Relaxed surfaces of TbYB4 (P6/mmm)

Miller indices refer to the conventional cell with roughly a = 3.3 Å, c = 7.7 Å. A slab's termination, or an adsorbate's site, needn't be the most stable one. Unless it was free, the lattice is the bulk crystal's, which may come from another functional.

A (10-12) slab (20 B, 5 Tb and 5 Y atoms), relaxed in r2SCAN+rVV10:
30
Lattice="3.2947 0 0 0 9.6273 0 0 0 25.3486" pbc="T T F"
Y 1.647 1.454 7.975
B 1.647 4.112 8.012
Tb 0 6.271 7.978
B 0 8.944 8.007
B 0 3.572 8.485
B 1.647 8.405 8.493
B 0 2.356 9.989
B 1.647 7.183 9.993
Tb 1.647 4.566 10.431
Y 0 9.378 10.424
B 1.647 1.836 10.733
B 0 6.661 10.737
B 1.647 0.723 12.286
B 0 5.552 12.298
Tb 0 2.862 12.674
Y 1.647 7.676 12.674
B 0 0.172 13.05
B 1.647 5.001 13.063
B 1.647 3.888 14.615
B 0 8.69 14.612
Tb 1.647 1.158 14.918
Y 0 5.974 14.925
B 0 3.368 15.36
B 1.647 8.169 15.355
B 0 2.152 16.864
B 1.647 6.947 16.855
B 1.647 1.612 17.337
B 0 6.408 17.341
Y 1.647 4.27 17.373
Tb 0 9.08 17.371

A (11-23) slab (64 B, 16 Tb and 16 Y atoms), relaxed in r2SCAN+rVV10:
96
Lattice="9.6273 0 0 -3.3826 10.9005 0 0 0 26.4934" pbc="T T F"
Tb 0.153 0.054 7.777
B 7.063 0.07 8.35
Y 2.971 3.858 8.26
B 4.157 9.396 8.349
Y 1.612 9.495 8.323
B 5.439 3.855 8.395
B 4.948 5.342 8.398
Tb 7.863 2.56 8.902
Tb 6.219 7.789 8.891
B -1.329 9.434 8.928
B 0.88 2.352 8.961
B 0.438 3.97 9.07
B -0.804 7.9 9.061
B 5.844 0.816 9.449
B 5.217 2.569 9.435
B 4.045 6.285 9.439
B 3.568 8.086 9.449
Y 3.136 0.948 9.731
Y 1.39 6.421 9.655
B 0.376 1.123 10.159
B -0.645 4.784 10.167
B -1.193 6.592 10.158
B -2.425 10.191 10.155
Tb 6.317 4.954 10.51
Tb 4.593 10.381 10.597
B 4.074 3.257 10.788
B 3.516 5.081 10.793
B 2.42 8.725 10.809
B 1.859 10.522 10.806
Y 1.497 3.434 11.249
Y -0.204 8.919 11.243
B 8.914 1.801 11.512
B 8.361 3.566 11.5
B 7.22 7.258 11.495
B 6.684 9.004 11.512
Tb 6.236 1.941 11.826
Tb 4.548 7.381 11.829
B 4.102 0.296 12.185
B 3.542 2.065 12.182
B 2.4 5.759 12.174
B 1.861 7.525 12.176
Y 1.421 0.429 12.55
Y -0.276 5.901 12.523
B 8.368 0.645 12.917
B 7.231 4.23 12.899
B 6.669 6.06 12.9
B 5.576 9.654 12.918
Tb 4.543 4.402 13.212
Tb 2.872 9.849 13.282
B 2.43 2.706 13.576
B 1.84 4.597 13.576
B 0.747 8.191 13.593
B 0.185 10.022 13.595
Y -0.251 2.922 13.944
Y -1.936 8.35 13.97
B 7.256 1.286 14.311
B 6.696 3.055 14.308
B 5.555 6.726 14.317
B 5.016 8.492 14.32
Tb 4.562 1.41 14.668
Tb 2.867 6.871 14.665
B 1.884 1.55 14.981
B 0.731 5.248 14.981
B 0.195 6.994 14.999
B -0.945 10.685 14.993
Y 5.918 10.818 15.244
Y 7.619 5.333 15.25
B 6.724 0.094 15.705
B 5.557 3.729 15.687
B 4.995 5.526 15.684
B 3.899 9.171 15.7
Tb 2.823 3.87 15.896
Tb 1.098 9.297 15.983
B 0.795 2.228 16.334
B 0.213 4.061 16.338
B -1.018 7.659 16.335
B -1.567 9.467 16.326
Y 7.662 2.403 16.763
Y 6.025 7.83 16.839
B 4.954 2.535 17.044
B 3.848 6.166 17.045
B 5.581 0.782 17.058
B 3.37 7.966 17.055
B -1.408 6.352 17.432
B -2.65 10.281 17.423
B 0.29 0.999 17.533
Tb 2.935 0.791 17.591
B -0.883 4.818 17.566
Tb 1.197 6.463 17.602
B 3.735 3.281 18.144
B 3.258 4.856 18.145
B 2.468 8.909 18.095
B 1.976 10.396 18.099
Y 5.804 4.756 18.17
Y 4.445 10.393 18.233
Tb 1.017 3.297 18.716

A (11-24) slab (36 B, 9 Tb and 9 Y atoms), relaxed in r2SCAN+rVV10:
54
Lattice="5.7066 0 0 0 10.1755 0 0 0 25.4338" pbc="T T F"
Y 2.853 1.933 7.65
Tb 2.853 7.054 7.668
B 2.048 4.307 8.006
B 3.659 4.307 8.006
B 2.042 9.438 8.01
B 3.665 9.438 8.01
Y 0 0.792 8.855
Tb 0 5.882 8.861
B 0.929 3.341 8.965
B 4.777 3.341 8.965
B 0.932 8.439 8.969
B 4.775 8.439 8.969
B 1.905 2.273 10.185
B 3.801 2.273 10.185
B 1.905 7.375 10.191
B 3.802 7.375 10.191
Tb 2.853 4.88 10.316
Y 2.853 9.968 10.312
B 0.923 1.212 11.437
B 4.784 1.212 11.437
Tb 0 3.76 11.44
B 0.922 6.312 11.444
B 4.784 6.312 11.444
Y 0 8.846 11.437
B 1.877 0.156 12.71
B 3.83 0.156 12.71
Tb 2.853 2.708 12.717
B 1.877 5.26 12.724
B 3.83 5.26 12.724
Y 2.853 7.796 12.717
Tb 0 1.656 13.994
B 0.923 4.204 13.997
B 4.784 4.204 13.997
Y 0 6.745 13.997
B 0.922 9.28 13.99
B 4.784 9.28 13.99
Tb 2.853 0.536 15.118
Y 2.853 5.624 15.122
B 1.905 3.142 15.249
B 3.801 3.142 15.249
B 1.905 8.216 15.243
B 3.802 8.216 15.243
B 0.929 2.075 16.469
B 4.777 2.075 16.469
B 0.932 7.152 16.464
B 4.775 7.152 16.464
Y 0 4.624 16.579
Tb 0 9.709 16.573
B 2.048 1.109 17.428
B 3.659 1.109 17.428
B 2.042 6.153 17.424
B 3.665 6.153 17.424
Y 2.853 3.483 17.784
Tb 2.853 8.537 17.766

A (11-22) slab (56 B, 14 Tb and 14 Y atoms), relaxed in r2SCAN+rVV10 with the first 32 atoms held:
84
Lattice="8.4247 0 0 0 11.4133 0 0 0 25.9931" pbc="T T F"
B 4.7 0.951 11.477
B 0.504 1.902 11.484
B 0.504 3.804 11.484
B 4.7 4.756 11.477
B 4.7 6.658 11.477
B 0.504 7.609 11.484
B 0.504 9.511 11.484
B 4.7 10.462 11.477
Y 2.28 0 12.238
Tb 6.492 2.853 12.238
Y 2.28 5.707 12.238
Tb 6.492 8.56 12.238
B 8.284 0.951 13
B 4.055 1.902 12.993
B 4.055 3.804 12.993
B 8.284 4.756 13
B 8.284 6.658 13
B 4.055 7.609 12.993
B 4.055 9.511 12.993
B 8.284 10.462 13
Tb 5.848 0 13.755
Y 1.635 2.853 13.755
Tb 5.848 5.707 13.755
Y 1.635 8.56 13.755
B 3.411 0.951 14.509
B 7.64 1.902 14.516
B 7.64 3.804 14.516
B 3.411 4.756 14.509
B 3.411 6.658 14.509
B 7.64 7.609 14.516
B 7.64 9.511 14.516
B 3.411 10.462 14.509
Y 4.345 8.597 7.726
Tb 0.146 11.367 7.73
B 1.832 9.444 8.628
B 6.031 10.529 8.626
B 6.099 0.785 8.744
B 1.526 2.025 8.703
B 5.724 6.532 8.696
B 1.905 7.768 8.737
B 1.554 3.591 8.894
B 5.758 4.967 8.884
Tb 7.561 2.942 8.992
Y 3.354 5.62 8.994
Y 3.607 0.116 9.061
Tb 7.826 8.442 9.068
B 1.105 0.941 10.006
B 5.418 1.877 10.021
B 5.349 3.778 10.009
B 1.155 4.782 10.01
B 1.222 6.682 10.017
B 5.312 7.618 9.999
B 5.328 9.511 9.976
B 1.116 10.46 9.982
Y 3.001 2.822 10.757
Tb 7.222 5.735 10.753
Y 2.993 8.591 10.786
Tb 7.2 11.382 10.795
Tb 5.123 2.883 15.239
Y 0.928 5.736 15.203
Tb 5.134 8.528 15.201
Y 0.908 11.384 15.237
B 6.989 0.925 15.989
B 2.761 1.928 15.978
B 2.694 3.832 15.967
B 7.033 4.763 15.99
B 7.018 6.659 16.013
B 2.793 7.608 16.015
B 2.805 9.498 15.992
B 6.919 10.44 15.981
Tb 4.519 5.588 16.927
Y 0.302 8.675 16.932
Tb 4.772 0.087 16.999
Y 0.567 2.766 16.999
B 2.356 0.74 17.102
B 6.587 2.117 17.107
B 6.616 3.682 17.301
B 2.014 4.918 17.253
B 6.237 9.348 17.252
B 2.388 10.587 17.287
B 2.08 6.592 17.366
B 6.31 7.676 17.365
Y 7.992 5.745 18.268
Tb 3.774 8.515 18.263

A (20-23) slab (36 B, 9 Tb and 9 Y atoms), relaxed in r2SCAN+rVV10 with the first 21 atoms held:
54
Lattice="3.2947 0 0 1.6474 17.7131 0 0 0 26.8378" pbc="T T F"
B 1.647 11.412 11.437
Tb 3.295 13.576 11.545
B 1.647 15.741 11.654
B 3.295 6.654 12.07
Y 1.647 8.803 12.17
B 3.295 10.952 12.27
B 1.647 1.866 12.686
Tb 3.295 4.03 12.794
B 1.647 6.195 12.903
B 1.647 14.822 13.319
Y 3.295 16.971 13.419
B 3.295 1.406 13.519
B 3.295 10.033 13.935
Tb 1.647 12.198 14.043
B 3.295 14.362 14.152
B 1.647 5.276 14.568
Y 3.295 7.425 14.668
B 1.647 9.573 14.768
B 3.295 0.487 15.184
Tb 1.647 2.652 15.292
B 3.295 4.816 15.401
Tb 3.295 6.769 7.762
B 1.647 4.75 8.013
Y 1.647 2.069 8.311
B 3.295 4.239 8.587
B 1.647 17.668 8.623
Tb 1.647 15.013 8.928
B 3.295 12.875 9.209
B 3.295 17.188 9.178
Y 3.295 10.248 9.558
B 1.647 7.978 9.657
B 1.647 12.385 9.764
B 3.295 3.21 10.187
Tb 1.647 5.431 10.376
B 3.295 7.588 10.392
B 3.295 16.152 10.831
Y 3.295 0.676 10.97
B 1.647 2.775 10.995
B 3.295 13.431 15.884
Y 1.647 15.569 15.865
B 1.647 0.093 15.997
B 1.647 8.542 16.433
Tb 3.295 10.644 16.636
B 1.647 13.034 16.671
B 3.295 3.848 17.045
B 3.295 8.044 17
Y 1.647 5.989 17.306
B 1.647 3.362 17.627
B 3.295 16.872 17.563
Tb 3.295 1.295 17.944
B 1.647 16.41 18.191
B 1.647 12.211 18.399
Y 3.295 14.552 18.664
B 3.295 12.035 18.762

A (20-21) slab (64 B, 16 Tb and 16 Y atoms), relaxed in r2SCAN+rVV10:
96
Lattice="6.5895 0 0 1.6474 15.7677 0 0 0 26.6048" pbc="T T F"
Tb 6.552 0.016 7.719
Y 3.179 2.656 7.697
B 2.226 5.062 8.199
Y 6.527 3.568 8.344
Tb 6.741 6.694 8.342
B 3.271 13.73 8.61
B 6.588 13.674 8.651
B 3.722 4.956 8.922
Tb 3.31 7.66 9.098
B 4.937 13.48 9.127
B 1.536 1.641 9.153
B 4.959 1.62 9.152
B 1.638 13.487 9.177
B 5.776 8.629 9.694
B 7.418 8.641 9.668
Y 6.586 11.334 9.728
B 1.763 5.505 9.811
B 4.988 5.494 9.805
Y 3.299 11.488 9.769
B 3.277 1.517 9.98
B 6.551 1.503 9.993
Tb 3.3 15.237 10.526
Tb 6.554 15.241 10.544
B 6.575 5.282 10.625
B 1.814 9.525 10.597
B 4.773 9.515 10.593
B 3.321 5.485 10.745
Y 1.666 3.294 11.132
B 1.631 13.114 11.133
B 4.953 13.096 11.127
Y 4.911 3.283 11.156
B 6.604 9.232 11.302
B 3.297 9.244 11.465
B 3.278 1.21 11.775
B 6.578 1.201 11.823
Tb 1.619 7.113 11.835
Tb 4.989 7.146 11.851
B 3.296 12.964 12.02
B 6.59 12.967 12.007
B 3.32 5.041 12.513
B 6.589 5.023 12.471
B 1.633 1.05 12.717
B 4.941 1.044 12.727
Y 4.958 10.946 12.657
Y 1.637 10.954 12.65
B 6.593 8.824 13.208
B 3.287 8.854 13.243
Tb 1.65 14.736 13.301
Tb 4.94 14.734 13.303
B 1.655 4.848 13.362
B 4.938 4.878 13.397
Y 6.574 2.756 13.948
B 3.309 12.653 13.888
B 6.59 12.658 13.878
Y 3.305 2.748 13.955
B 1.622 8.661 14.092
B 4.943 8.679 14.134
B 1.646 0.738 14.585
B 4.941 0.735 14.598
Tb 3.323 6.589 14.77
Tb 6.543 6.557 14.754
B 1.664 12.493 14.83
B 4.953 12.501 14.782
B 1.645 4.459 15.14
B 4.927 4.471 15.303
Y 6.621 10.419 15.448
B 3.311 0.588 15.472
B 6.578 0.607 15.478
Y 3.276 10.409 15.473
B 1.621 8.218 15.86
B 3.128 4.177 16.008
B 6.759 4.188 16.012
B 4.956 8.42 15.98
Tb 3.29 14.233 16.079
Tb 6.625 14.229 16.06
B 1.665 12.185 16.625
B 4.981 12.199 16.612
Y 1.643 2.214 16.836
B 3.179 8.198 16.794
B 6.544 8.209 16.8
Y 4.946 2.369 16.877
B 4.113 5.062 16.937
B 5.756 5.073 16.911
B 3.304 0.215 17.428
B 6.594 0.222 17.478
Tb 1.632 6.042 17.507
B 3.406 12.061 17.452
B 6.573 12.082 17.453
B 1.22 8.746 17.683
B 4.943 0.028 17.954
B 3.319 15.74 17.994
Tb 4.79 7.009 18.263
Y 5.005 10.135 18.261
B 2.716 8.64 18.406
Y 1.763 11.046 18.908
Tb 4.98 13.686 18.885
